Relaxed surfaces of Sr2Rh2Ga (C2/c)

Miller indices refer to the conventional cell with roughly a = 10.4 Å, b = 6.0 Å, c = 7.7 Å, beta = 102.1°. A slab's termination, or an adsorbate's site, needn't be the most stable one. Unless it was free, the lattice is the bulk crystal's, which may come from another functional.

A (11-1) slab (4 Ga, 8 Rh and 8 Sr atoms), relaxed in RPBE:
20
Lattice="6.0543 0 0 1.5798 8.8429 0 0 0 23.3281" pbc="T T F"
Sr 2.926 5.476 7.685
Ga 3.163 8.816 8.143
Sr 4.603 1.298 8.328
Rh 1.815 2.439 8.511
Rh 4.843 7.405 9.328
Rh 1.522 7.413 9.452
Sr 6.042 4.597 9.978
Rh 3.126 3.658 10.448
Ga 3.239 6.171 10.891
Sr 1.536 0.956 11.14
Sr 6.098 7.887 12.188
Ga 4.395 2.672 12.438
Rh 4.508 5.185 12.88
Sr 1.592 4.246 13.35
Rh 6.112 1.43 13.877
Rh 2.791 1.437 14
Rh 5.819 6.404 14.817
Sr 3.031 7.545 15
Ga 4.471 0.027 15.185
Sr 4.708 3.367 15.643

A (11-1) slab with H added as an adsorbate (4 Ga, 1 H, 8 Rh and 8 Sr atoms), relaxed in RPBE with the first 10 atoms held:
21
Lattice="6.0543 0 0 1.5798 8.8429 0 0 0 23.3281" pbc="T T F"
Sr 2.926 5.476 6.435
Ga 3.163 8.816 6.893
Sr 4.603 1.298 7.078
Rh 1.815 2.439 7.261
Rh 4.843 7.405 8.078
Rh 1.522 7.413 8.202
Sr 6.042 4.597 8.728
Rh 3.126 3.658 9.198
Ga 3.239 6.171 9.641
Sr 1.536 0.956 9.89
Sr 6.113 7.833 10.948
Ga 4.441 2.696 11.132
Rh 4.52 5.167 11.619
Sr 1.604 4.168 12.103
Rh 2.975 1.36 12.74
Rh 5.993 1.376 12.665
H 1.443 1.506 13.569
Rh 5.82 6.32 13.579
Sr 3.047 7.501 13.707
Ga 6.086 8.751 14.053
Sr 4.694 3.374 14.415

A (11-1) slab with H added as an adsorbate (4 Ga, 1 H, 8 Rh and 8 Sr atoms), relaxed in RPBE with the first 10 atoms held:
21
Lattice="6.0543 0 0 1.5798 8.8429 0 0 0 23.3281" pbc="T T F"
Sr 2.926 5.476 6.435
Ga 3.163 8.816 6.893
Sr 4.603 1.298 7.078
Rh 1.815 2.439 7.261
Rh 4.843 7.405 8.078
Rh 1.522 7.413 8.202
Sr 6.042 4.597 8.728
Rh 3.126 3.658 9.198
Ga 3.239 6.171 9.641
Sr 1.536 0.956 9.89
Sr 6.085 7.853 10.974
Ga 4.366 2.617 11.18
Rh 4.435 5.11 11.609
Sr 1.551 4.283 12.164
Rh 6.125 1.449 12.633
Rh 2.791 1.45 12.794
H 4.33 5.529 13.307
Rh 5.793 6.44 13.648
Sr 3.04 7.675 13.904
Ga 4.502 0.044 13.958
Sr 4.706 3.298 14.454

A (11-1) slab with H added as an adsorbate (4 Ga, 1 H, 8 Rh and 8 Sr atoms), relaxed in RPBE with the first 10 atoms held:
21
Lattice="6.0543 0 0 1.5798 8.8429 0 0 0 23.3281" pbc="T T F"
Sr 2.926 5.476 6.435
Ga 3.163 8.816 6.893
Sr 4.603 1.298 7.078
Rh 1.815 2.439 7.261
Rh 4.843 7.405 8.078
Rh 1.522 7.413 8.202
Sr 6.042 4.597 8.728
Rh 3.126 3.658 9.198
Ga 3.239 6.171 9.641
Sr 1.536 0.956 9.89
Sr 6.105 7.901 10.921
Ga 4.384 2.674 11.196
Rh 4.514 5.209 11.624
Sr 1.61 4.264 12.121
Rh 6.096 1.42 12.643
Rh 2.772 1.433 12.751
Rh 5.865 6.369 13.571
Sr 2.952 7.556 13.827
Ga 4.428 0.015 13.938
Sr 4.735 3.397 14.384
H 1.047 5.706 14.491
